Relaxed structures: amorphous Sb32Ga17Te51

A learned potential made each cell by melting and quenching, and DFT then relaxed it at 0 K.

A cell of the glass, with its volume free (Ga17Sb31Te50), relaxed in r2SCAN+rVV10:
98
Lattice="14.9547 0 0 0 14.9547 0 0 0 14.9547" pbc="T T T"
Ga 8.056 7.465 0.027
Te 8.9 12.42 0.041
Te 1.682 5.437 0.119
Sb 0.26 12.575 0.068
Te 8.069 1.673 0.804
Ga 14.776 3.772 0.836
Sb 3.995 9.871 1.039
Te 12.071 0.054 1.128
Te 5.725 6.713 1.109
Sb 14.261 8.465 1.066
Sb 9.405 4.074 1.305
Te 5.048 14.383 1.465
Te 9.875 7.747 1.859
Ga 7.037 12.751 1.885
Te 12.842 10.705 2.149
Ga 9.774 0.426 2.364
Sb 9.738 10.528 2.572
Te 2.213 11.394 2.621
Ga 7.33 5.181 2.651
Te 6.241 10.397 2.808
Sb 2.38 2.591 3.321
Te 5.765 3.151 3.449
Te 2.687 6.44 3.426
Te 14.574 3.276 3.476
Te 12.876 6.532 3.576
Te 1.536 14.859 3.721
Te 8.585 13.566 3.863
Sb 4.064 13.64 4.008
Te 10.258 2.453 4.104
Ga 12.794 9.088 4.247
Te 12.882 13.715 4.28
Ga 4.625 5.258 4.822
Te 6.991 6.596 4.935
Sb 0.319 5.837 4.974
Ga 2.267 10.299 5.006
Sb 7.558 2.118 5.428
Te 10.613 10.063 5.404
Ga 11.597 0.653 5.538
Te 14.951 9.001 5.68
Te 3.892 8.587 6.009
Te 4.731 0.734 6.169
Sb 2.42 2.342 6.219
Ga 11.875 12.376 6.257
Te 10.389 5.468 6.389
Te 6.926 11.428 6.685
Te 2.267 12.297 6.725
Sb 7.75 4.7 6.951
Te 13.287 1.897 7.091
Te 3.621 4.756 7.141
Te 10.036 14.177 7.207
Ga 0.444 10.682 7.798
Ga 11.802 3.943 7.956
Sb 8.417 9.303 7.964
Sb 4.554 10.49 7.999
Te 13.16 11.859 8.484
Te 13.749 5.58 8.74
Sb 12.327 8.041 8.736
Te 6.118 8.038 9.044
Te 7.524 1.171 9.108
Te 1.371 8.729 9.234
Sb 5.681 13.944 9.152
Sb 11.797 0.37 9.312
Te 1.408 14.848 9.421
Sb 3.591 2.088 9.627
Te 9.418 11.272 9.85
Te 10.517 2.794 9.963
Sb 5.887 4.009 10.131
Te 10.043 7.199 10.224
Sb 14.422 2.374 10.695
Sb 13.99 9.217 10.839
Sb 6.868 11.978 10.937
Te 1.864 3.797 11.125
Sb 1.469 12.71 11.193
Sb 4.647 0.275 11.557
Sb 12.995 4.821 11.601
Ga 5.683 8.417 11.625
Ga 9.862 9.341 11.689
Te 10.508 14.019 11.804
Sb 6.925 2.011 11.867
Te 3.663 10.029 11.896
Te 4.621 6.004 12.012
Sb 14.739 6.964 12.468
Te 13.959 13.317 12.519
Sb 7.891 13.921 12.841
Ga 13.965 1.032 12.943
Te 7.603 9.357 13.193
Te 11.766 10.168 13.208
Ga 2.382 3.343 13.708
Te 8.565 5.143 13.7
Sb 2.657 13.674 13.684
Sb 11.444 1.472 13.751
Sb 4.773 11.724 13.902
Ga 5.89 4.985 14.065
Sb 12.347 7.531 14.06
Te 0.859 9.984 14.131
Te 4.831 2.638 14.327
Te 12.511 4.192 14.602
Te 0.83 1.48 14.835

A cell of the glass, with its volume free (Ga17Sb33Te52), relaxed in r2SCAN+rVV10:
102
Lattice="15.196 0 0 0 15.196 0 0 0 15.196" pbc="T T T"
Ga 4.161 0.411 0.029
Te 2.619 2.514 0.007
Sb 1.162 12.159 0.246
Sb 10.01 4.456 0.396
Te 12.835 0.473 0.547
Te 6.797 0.485 0.786
Ga 4.121 4.302 1.012
Te 3.29 6.786 1.049
Sb 12.783 4.3 1.249
Sb 11.098 10.649 1.403
Sb 6.228 12.962 1.502
Te 0.692 9.663 1.582
Sb 14.614 6.484 1.691
Te 10.122 13.268 1.764
Te 3.46 13.654 1.778
Ga 7.024 4.538 2.334
Te 0.024 13.778 2.294
Te 9.165 3.144 2.719
Sb 0.217 2.446 2.871
Te 6.97 7.055 3.002
Sb 10.699 7.07 3.15
Sb 13.527 10.767 3.304
Te 4.54 9.926 3.414
Te 9.532 9.631 3.505
Te 4.8 3.64 3.554
Sb 1.065 5.134 3.552
Sb 12.736 3.033 3.877
Ga 1.985 10.166 3.881
Sb 13.348 7.921 4.031
Sb 4.497 6.493 4.205
Te 6.421 13.837 4.157
Sb 9.255 12.707 4.449
Sb 0.731 12.353 4.671
Sb 12.623 14.814 4.905
Te 1.423 1.093 5.011
Te 9.809 0.21 5.263
Ga 5.353 11.577 5.268
Te 12.042 12.136 5.514
Te 14.003 4.9 5.639
Te 9.683 6.064 5.607
Te 1.344 8.258 5.638
Te 3.39 13.039 6.327
Sb 7.035 3.648 6.429
Te 7.364 10.568 6.591
Ga 11.941 6.219 6.827
Te 12.238 8.8 6.85
Te 5.442 1.422 7.047
Sb 5.379 5.962 7.054
Sb 0.137 2.181 7.29
Te 11.253 2.397 7.308
Ga 14.768 9.086 7.38
Te 2.886 4.703 7.538
Sb 13.096 0.322 7.674
Sb 8.078 14.561 7.699
Te 15.014 11.713 7.894
Ga 2.481 11.547 8.304
Te 3.834 9.311 8.355
Ga 3.737 2.45 8.722
Te 1.878 0.449 8.82
Ga 5.978 10.83 8.763
Te 10.145 12.885 8.825
Te 7.871 3.872 9.133
Te 11.762 5.28 9.255
Sb 9.427 1.486 9.436
Sb 9.416 6.834 9.698
Te 0.175 7.922 9.65
Te 6.001 13.392 9.663
Te 15 3.721 10.505
Sb 2.221 5.378 10.623
Ga 13.028 7.212 10.578
Ga 8.309 12.407 10.571
Te 11.16 9.109 10.674
Sb 14.969 12.477 10.66
Te 7.506 9.829 10.777
Te 2.565 12.476 10.778
Ga 1.343 1.679 11.134
Te 3.728 2.931 11.385
Te 11.998 15.102 11.457
Sb 3.902 9.511 11.626
Te 4.925 6.805 12.026
Sb 14.342 9.982 11.96
Te 7.988 2.023 12.309
Sb 12.019 2.605 12.295
Te 9.301 5.913 12.343
Te 4.507 14.641 12.832
Sb 13.433 5.91 12.882
Ga 10.396 8.183 13.083
Te 8.671 12.999 13.142
Te 0.753 0.138 13.208
Te 1.041 6.334 13.315
Ga 7.201 10.757 13.309
Sb 1.544 9.156 13.354
Ga 6.978 15.073 13.367
Ga 13.444 14.373 13.463
Te 13.521 11.822 14.176
Sb 10.104 1.827 14.269
Sb 14.155 2.53 14.343
Te 4.793 10.453 14.288
Te 12.523 7.973 14.591
Sb 5.713 7.361 14.8
Te 8.745 9.258 14.808
Te 6.437 4.44 14.902

A cell of the glass, with its volume free (Ga17Sb31Te50), relaxed in r2SCAN+rVV10:
98
Lattice="14.8489 0 0 0 14.8489 0 0 0 14.8489" pbc="T T T"
Sb 2.935 13.607 0.009
Te 3.803 6.917 0.237
Sb 12.42 7.18 0.374
Te 0.239 8.039 0.418
Te 9.578 3.877 0.682
Sb 13.465 3.139 1.002
Sb 4.824 3.982 1.273
Te 10.877 0.02 1.438
Te 3.689 11.366 1.539
Te 6.402 1.617 1.613
Ga 0.204 14.738 1.682
Te 10.419 10.571 1.826
Te 14.479 12.104 1.823
Sb 0.95 4.551 1.964
Ga 6.298 10.844 1.98
Te 2.693 0.496 2.205
Ga 11.954 12.596 2.373
Ga 8.298 3.064 2.794
Ga 3.809 7.55 2.773
Te 7.37 13.137 2.926
Te 13.385 5.47 3.249
Sb 12.093 8.761 3.332
Te 13.623 1.367 3.386
Te 9.876 7.013 3.423
Te 1.911 9.237 3.6
Te 5.958 8.847 3.758
Sb 1.209 2.725 4.229
Te 7.036 4.911 4.26
Te 3.256 5.616 4.531
Te 9.377 1.699 4.733
Ga 9.149 12.647 4.881
Te 4.973 1.367 5.046
Te 11.742 13.115 4.955
Ga 3.998 9.996 5.169
Ga 5.923 13.711 5.172
Te 3.634 12.542 5.267
Te 8.78 10.112 5.443
Ga 7.19 2.697 5.747
Sb 14.594 4.695 5.756
Sb 1.497 7.521 5.849
Sb 9.478 5.733 5.951
Sb 11.83 10.249 6.019
Te 14.784 10.65 6.173
Te 0.188 0.245 6.656
Te 12.371 3.37 6.774
Te 7.898 13.822 6.946
Te 7.607 7.287 7.394
Te 3.591 8.692 7.416
Te 11.629 7.472 7.478
Ga 4.313 1.752 7.62
Ga 8.392 11.272 7.746
Sb 5.259 5.63 7.765
Sb 1.319 12.804 7.826
Te 2.469 3.571 7.908
Te 6.595 3.065 8.336
Te 10.992 0.386 8.37
Ga 13.55 0.359 8.819
Te 3.996 14.342 8.9
Te 10.679 11.384 9.036
Sb 14.542 9.292 9.076
Te 6.292 10.657 9.087
Sb 12.562 4.843 9.207
Te 0.638 6.592 9.223
Te 9.781 4.221 9.549
Ga 10.793 8.822 9.639
Te 14.343 13.012 10.031
Sb 5.997 7.208 10.198
Sb 2.216 10.384 10.183
Ga 1.74 2.692 10.272
Te 13.961 2.459 10.501
Ga 10.229 0.118 10.796
Te 7.632 14.654 10.824
Sb 2.557 0.297 11.166
Sb 7.521 11.826 11.345
Te 3.487 8.156 11.403
Te 8.905 8.301 11.38
Te 12.879 8.627 11.415
Te 2.642 4.595 12.028
Sb 6.515 4.93 12.047
Sb 9.371 5.598 11.998
Sb 4.774 12.291 11.969
Sb 0.505 6.713 12.211
Te 10.858 2.194 12.382
Sb 4.779 1.589 12.474
Te 11.169 13.11 12.55
Te 1.389 11.23 12.862
Te 13.155 5.128 13.227
Sb 8.32 1.935 13.843
Sb 11.62 9.732 13.843
Sb 4.382 10.036 13.777
Ga 12.051 0.375 13.897
Sb 5.563 14.13 13.996
Te 14.588 0.92 14.113
Sb 2.882 2.795 14.298
Ga 14.204 10.395 14.387
Sb 8.937 13.86 14.366
Te 7.25 9.921 14.609
Sb 6.52 5.931 14.82

A cell of the glass, with its volume free (Ga17Sb33Te52), relaxed in r2SCAN+rVV10:
102
Lattice="15.0907 0 0 0 15.0907 0 0 0 15.0907" pbc="T T T"
Sb 8.094 4.567 0.144
Te 14.9 3.576 0.153
Sb 10.919 4.005 0.592
Te 9.22 12.711 0.656
Te 6.156 0.678 0.87
Ga 1.35 1.816 1.234
Te 10.508 1.083 1.607
Ga 13.816 13.782 1.834
Te 5.908 6.63 1.879
Te 9.437 8.976 1.979
Ga 11.789 10.241 1.957
Ga 7.089 13.58 2.016
Te 0.868 12.238 2.085
Te 1.91 6.816 2.48
Te 5.964 11.123 2.539
Te 3.351 2.741 2.746
Te 13.759 8.605 2.696
Ga 3.954 5.292 2.974
Te 14.818 0.806 3.137
Sb 10.941 5.573 3.103
Te 11.939 12.58 3.251
Sb 8.274 1.784 3.39
Sb 14.975 4.98 3.581
Te 3.934 14.431 3.84
Ga 0.065 10.501 3.93
Ga 1.412 14.06 3.951
Te 12.29 3.275 4.08
Sb 8.295 10.416 4.15
Te 8.43 5.103 4.313
Te 7.717 14.336 4.432
Ga 4.307 11.942 4.501
Te 2.625 9.875 4.611
Sb 5.225 2.438 5.31
Ga 10.138 2.261 5.35
Sb 14.857 7.199 5.451
Te 6.68 8.361 5.508
Te 4.447 5.192 5.601
Te 11.286 9.358 5.642
Sb 1.522 3.655 5.677
Sb 13.674 11.46 5.99
Sb 12.096 6.645 6.195
Te 11.253 14.962 6.262
Te 0.777 13.372 6.448
Sb 8.757 6.692 6.669
Te 14.24 2.24 6.771
Te 5.402 12.185 6.907
Sb 9.532 12.798 7.006
Te 3.434 1.248 7.187
Te 7.08 2.286 7.599
Sb 2.387 10.758 7.58
Te 10.639 3.581 7.711
Te 1.128 5.78 7.701
Ga 5.921 9.759 7.665
Te 14.904 9.604 7.901
Sb 10.343 9.286 8.39
Sb 0.407 0.412 8.525
Te 3.831 8.436 8.459
Ga 11.104 1.078 8.611
Sb 7.535 14.061 8.645
Sb 8.014 4.669 8.813
Sb 11.559 11.902 8.923
Sb 13.892 4.708 9.002
Sb 12.646 7.389 8.968
Ga 4.829 2.285 9.147
Te 4.841 4.835 9.72
Te 7.568 9.608 9.716
Te 13.06 14.983 9.888
Te 9.186 0.571 10.309
Sb 2.033 12.26 10.299
Ga 7.8 12.138 10.469
Te 10.602 6.266 10.683
Te 4.602 0.457 10.991
Te 14.549 11.494 11.211
Te 1.889 7.888 11.408
Te 10.291 12.335 11.425
Sb 3.645 10.127 11.456
Te 14.842 5.055 11.606
Te 0.734 1.298 11.735
Ga 5.611 4.636 12.237
Ga 12.307 5.092 12.339
Sb 14.524 8.904 12.448
Te 11.629 2.535 12.646
Te 7.947 3.352 12.598
Te 6.346 12.443 12.649
Te 6.151 7.223 12.696
Ga 3.12 1.638 12.875
Sb 10.098 9.723 12.895
Sb 1.004 13.566 13.035
Sb 7.138 0.52 13.324
Ga 13.949 1.792 13.638
Sb 9.116 6.8 13.685
Te 3.843 3.887 13.933
Te 2.875 11.122 14.074
Sb 9.933 15.028 14.149
Sb 7.757 10.635 14.407
Te 13.426 14.343 14.369
Te 12.021 6.538 14.516
Te 12.219 10.724 14.459
Sb 1.999 6.862 14.585
Sb 0.709 9.494 14.947
Sb 4.642 8.109 14.955
Te 2.721 15.07 14.965

A cell of the glass, with its volume free (Ga17Sb31Te50), relaxed in r2SCAN+rVV10:
98
Lattice="14.7832 0 0 0 14.7832 0 0 0 14.7832" pbc="T T T"
Te 13.947 7.297 0.365
Te 7.318 7.948 0.497
Te 9.754 1.819 0.573
Te 3.116 7.458 0.632
Te 5.331 3.576 0.736
Sb 1.556 1.9 1.245
Te 8.387 12.274 1.182
Ga 5.77 12.263 1.296
Sb 13.756 0.755 1.421
Sb 10.699 4.295 1.644
Ga 5.184 8.193 2.059
Te 0.974 10.351 2.133
Te 5.374 14.668 2.213
Sb 12.482 10.053 2.393
Ga 12.652 2.872 2.691
Te 14.722 4.435 2.836
Sb 7.973 5.341 2.817
Te 11.656 12.911 2.863
Sb 8.119 14.611 2.877
Te 4.906 10.6 3.179
Sb 1.922 12.774 3.239
Te 11.872 7.109 3.309
Te 8.989 9.55 3.355
Sb 3.855 4.452 3.489
Sb 14.26 14.232 3.976
Te 5.606 6.579 4.178
Sb 1.166 7.366 4.331
Te 7.952 2.979 4.423
Te 2.059 1.129 4.599
Te 11.658 1.507 4.699
Sb 9.431 7.107 4.738
Ga 7.044 10.579 4.779
Sb 5.158 2.32 4.899
Ga 0.611 3.273 5.104
Te 13.498 10.462 5.081
Sb 10.555 11.839 5.412
Te 7.835 12.991 5.425
Te 2.932 9.085 5.759
Te 2.284 5.257 5.939
Sb 13.566 7.761 5.994
Sb 1.684 11.647 5.965
Te 11.465 4.606 6.127
Te 4.199 13.118 6.579
Sb 13.365 2.559 6.749
Te 6.379 9.187 7.023
Te 11.273 13.975 7.116
Ga 4.972 2.966 7.518
Te 10.605 9.331 7.461
Sb 9.176 2.964 7.728
Te 7.845 5.504 7.706
Te 2.416 2.174 8.076
Te 14.762 9.419 8.22
Ga 5.216 11.294 8.279
Te 6.83 1.209 8.365
Ga 2.747 14.346 8.449
Te 0.205 13.675 8.48
Te 14.306 5.266 8.634
Sb 11.548 5.92 8.622
Sb 5.273 5.266 8.753
Ga 8.388 9.553 8.796
Sb 2.378 8.052 9.06
Ga 10.23 13.009 9.282
Ga 12.374 9.617 9.399
Sb 12.183 1.477 9.62
Te 7.61 11.949 9.651
Te 3.327 10.59 9.962
Sb 10.534 3.746 10.204
Sb 0.676 2.209 10.471
Te 9.722 0.364 10.74
Te 12.11 11.8 10.662
Te 4.079 14.1 10.696
Ga 5.826 1.314 10.817
Te 8.597 7.848 10.781
Ga 14.381 6.086 11.115
Sb 0.782 14.188 11.237
Sb 5.271 3.926 11.41
Te 12.29 7.79 11.351
Te 5.917 8.193 11.39
Te 1.911 7.067 11.728
Sb 9.025 10.971 12.345
Te 2.791 2.621 12.399
Te 13.544 3.983 12.69
Te 8.108 4.645 12.692
Te 13.131 14.658 12.667
Te 0.584 10.643 12.801
Te 6.74 0.299 13.182
Sb 9.365 13.766 13.34
Ga 13.216 9.205 13.44
Ga 6.718 9.836 13.37
Sb 5.68 5.974 13.724
Te 4.575 11.402 13.862
Sb 1.259 4.219 14.176
Sb 11.755 5.81 14.157
Ga 7.506 2.636 14.301
Te 11.093 10.399 14.403
Te 2.114 14.181 14.6
Ga 2.41 9.947 14.687
Sb 14.306 12.982 14.658

A cell of the glass, with its volume free (Ga17Sb33Te52), relaxed in r2SCAN+rVV10:
102
Lattice="15.1234 0 0 0 15.1234 0 0 0 15.1234" pbc="T T T"
Ga 11.195 6.878 0.157
Te 13.696 14.474 0.229
Te 9.737 14.936 0.232
Sb 4.145 2.914 0.281
Te 13.712 7.15 0.939
Sb 7.559 7.456 0.869
Te 8.15 2.807 1.203
Te 2.918 11.937 1.297
Ga 11.86 0.781 1.44
Sb 14.809 3.804 1.354
Ga 13.857 9.736 1.507
Te 12.018 3.356 1.793
Sb 5.667 5.447 1.83
Sb 3.497 7.342 2.038
Sb 8.39 13.461 2.255
Te 4.843 0.395 2.38
Te 9.887 6.62 2.429
Te 7.191 9.727 2.493
Te 11.733 11.06 2.518
Te 0.743 1.449 2.63
Ga 7.423 0.771 2.778
Sb 3.265 2.69 3.142
Te 0.868 9.643 3.065
Sb 14.001 12.733 3.347
Ga 3.993 13.165 3.323
Sb 9.014 3.977 3.577
Sb 4.632 9.513 3.558
Sb 12.173 14.948 3.879
Te 2.269 5.902 4.166
Te 6.303 4.71 4.477
Te 1.747 13.81 4.58
Te 13.049 6.717 4.785
Ga 0.292 7.737 4.818
Te 6.099 12.441 4.803
Sb 9.727 13.897 4.826
Sb 13.727 2.024 5.147
Te 8.469 1.327 5.183
Sb 8.186 7.251 5.622
Te 13.848 11.354 5.873
Sb 5.514 8.361 6.056
Sb 1.62 11.316 6.066
Te 11.407 3.592 6.272
Te 0.688 3.868 6.514
Ga 3.337 6.788 6.531
Te 9.23 9.787 6.451
Te 4.805 0.794 6.617
Te 13.924 0.016 7.129
Sb 5.077 11.076 7.107
Sb 2.096 0.237 7.22
Te 1.214 8.166 7.291
Sb 13.403 5.338 7.387
Sb 11.715 9.038 7.497
Sb 7.763 14.355 7.674
Te 4.265 4.786 7.947
Ga 8.513 6.148 8.162
Te 2.005 12.792 8.521
Ga 10.828 2.532 8.644
Te 10.453 15.007 8.565
Ga 1.911 3.93 8.858
Te 10.967 6.745 9.048
Sb 7.224 11.811 9.048
Te 8.407 3.496 9.129
Sb 13.804 12.315 9.131
Sb 5.961 0.889 9.228
Sb 6.342 7.099 9.396
Te 11.201 11.154 9.357
Ga 14.332 1.159 9.48
Te 12.988 3.353 9.949
Te 1.876 1.461 9.951
Te 3.973 9.555 10.406
Te 5.262 13.415 10.443
Te 14.885 9.968 10.465
Te 0.972 5.631 10.643
Te 8.243 8.73 10.768
Sb 5.544 5.012 11.161
Te 13.462 14.364 11.225
Ga 10.769 14.846 11.191
Ga 8.52 2.967 11.855
Ga 1.965 10.485 11.939
Te 9.309 12.826 11.959
Sb 6.081 10.304 12.191
Sb 3.544 6.845 12.43
Te 1.993 13.015 12.385
Ga 7.051 14.113 12.417
Sb 12.722 9.542 12.535
Te 10.744 1.888 12.629
Sb 1.484 3.479 12.573
Ga 9.326 7.215 12.646
Te 6.499 1.523 12.66
Te 11.414 5.649 12.971
Te 7.595 5.169 13.15
Sb 14.4 7.252 13.275
Te 14.138 3.061 13.866
Te 1.603 8.85 14.014
Te 5.17 8.52 14.206
Te 2.446 0.844 14.428
Te 10.124 9.164 14.429
Te 14.229 11.087 14.363
Ga 3.562 13.538 14.43
Te 6.096 12.891 14.502
Sb 2.49 5.2 14.647
Sb 11.646 12.579 15.03
